Relaxed point defects in Ti5NbC4 (C2/m)

Each is one defect in a periodic cell, named by the atoms that it adds and removes. Nearby atoms may have rearranged, and its site needn't be the most stable one. Unless it was free, the lattice is the bulk crystal's, which may come from another functional.

One interstitial H atom (C16HNb4Ti20, net moment 2.3 μB), relaxed in r2SCAN with the lattice free:
41
Lattice="-5.0619 -1.5531 -5.9558 6.6396 -4.6585 -0.0158 -6.6401 -7.7649 0.0159" pbc="T T T"
H -9.66 -9.294 -5.453
Ti -7.591 -9.294 -4.888
Ti -0.927 -7.739 -4.911
Ti -7.584 -6.192 -4.893
Ti -0.938 -4.629 -4.909
C -5.5 -12.395 -4.533
C -5.504 -9.292 -4.541
C 1.145 -7.741 -4.547
C -5.503 -6.19 -4.538
Ti -3.446 -12.39 -3.852
Ti -3.442 -9.294 -3.865
Ti -3.441 -6.187 -3.864
Ti -3.445 -3.088 -3.851
C -1.361 -9.294 -3.558
C -1.362 -6.186 -3.559
C -8.004 -7.74 -3.533
C -1.363 -3.08 -3.547
Nb -5.865 -10.843 -2.98
Nb 0.776 -9.295 -2.995
Nb -5.865 -7.742 -2.983
Nb 0.774 -6.185 -2.992
C -3.725 -10.847 -2.419
C -3.725 -7.741 -2.432
C 2.915 -6.186 -2.428
C -3.724 -4.633 -2.419
Ti -1.641 -10.849 -2.11
Ti -1.646 -7.741 -2.115
Ti -1.643 -4.631 -2.112
Ti -1.642 -1.526 -2.104
C 0.42 -10.846 -1.438
C 0.412 -7.74 -1.437
C 0.415 -4.633 -1.437
C 0.419 -1.529 -1.438
Ti -4.138 -9.297 -1.075
Ti 2.49 -7.738 -1.078
Ti -4.139 -6.184 -1.075
Ti 2.492 -4.634 -1.077
Ti -0.021 -12.397 -0.012
Ti -0.013 -9.295 -0.01
Ti -0.02 -6.186 -0.013
Ti -0.011 -3.081 -0.008

One interstitial Be atom (BeC32Nb8Ti40, net moment 1.7 μB), relaxed in r2SCAN with the lattice free:
81
Lattice="-13.3435 0 -0.033 14.8999 -6.2083 -5.954 -29.7998 0 11.908" pbc="T T T"
Ti 3.203 -4.658 -3.906
C 5.306 -4.658 -3.594
Nb 7.458 -4.658 -2.991
C -3.747 -4.658 -2.466
C 2.898 -3.108 -2.492
Ti -1.677 -4.658 -2.158
Ti 5.02 -6.204 -2.127
Ti 5.02 -3.113 -2.127
C 0.357 -4.658 -1.483
C -6.232 -3.105 -1.464
C 0.418 -1.56 -1.464
Ti -4.157 -6.205 -1.102
Ti 2.408 -4.658 -1.145
Ti -4.157 -3.111 -1.102
Ti 2.496 -1.6 -1.095
Be -8.823 -4.658 -0.524
Ti -0.018 -6.203 -0.033
Ti -6.619 -4.658 -0.008
Ti -0.018 -3.113 -0.033
Ti -6.669 -1.574 -0.018
Ti -15.827 -4.658 1.017
Ti -15.838 -1.562 1.008
Ti -9.152 -0.009 1.031
Ti -9.138 -3.103 1.089
C -13.74 -4.658 1.386
C -7.045 -3.102 1.443
C -13.749 -1.556 1.371
C -7.075 -0.004 1.412
Ti -11.666 -4.658 2.068
Ti -18.344 -3.106 2.077
Ti -11.678 -1.546 2.066
Ti -18.358 -0.008 2.051
C -16.258 -3.109 2.372
C -9.592 -1.548 2.401
C -16.275 -0.005 2.354
C -9.586 -4.658 2.455
Nb -14.109 -3.104 2.934
Nb -20.784 -1.549 2.947
Nb -14.145 -0.004 2.914
Nb -20.769 -4.658 2.966
C -18.629 -4.658 3.526
C -11.968 -3.096 3.525
C -18.638 -1.552 3.507
C -12.002 -0.001 3.462
Ti -16.543 -4.658 3.816
Ti -16.552 -1.554 3.808
Ti -9.883 -3.094 3.858
C -14.481 -4.658 4.488
C -21.15 -3.101 4.509
C -14.482 -1.548 4.49
C -21.132 -0.003 4.49
Ti -12.416 -4.658 4.87
Ti -19.065 -3.096 4.874
Ti -12.404 -1.509 4.859
Ti -21.553 -4.658 5.938
Ti -14.901 -3.098 5.921
Ti -21.569 -1.534 5.936
Ti -30.75 -4.658 6.952
Ti -24.052 -3.1 6.985
Ti -30.738 -1.547 6.962
Ti -24.038 -0.005 7.043
C -28.66 -4.658 7.314
C -28.649 -1.552 7.325
C -21.975 -3.104 7.366
C -21.945 -0.007 7.397
Ti -33.258 -3.1 8.005
Ti -26.578 -1.562 8.02
Ti -33.244 -0.002 8.031
C -31.175 -3.103 8.308
C -31.158 0.001 8.326
C -24.492 -1.561 8.355
Nb -29.045 -3.104 8.868
Nb -35.684 -1.56 8.901
Nb -29.009 -0.004 8.888
C -33.538 -1.556 9.461
C -26.868 -0.012 9.479
Ti -31.451 -1.554 9.762
Ti -24.783 -0.014 9.812
C -36.05 -0.007 10.463
Ti -33.965 -0.012 10.828
Ti -29.801 -0.01 11.875
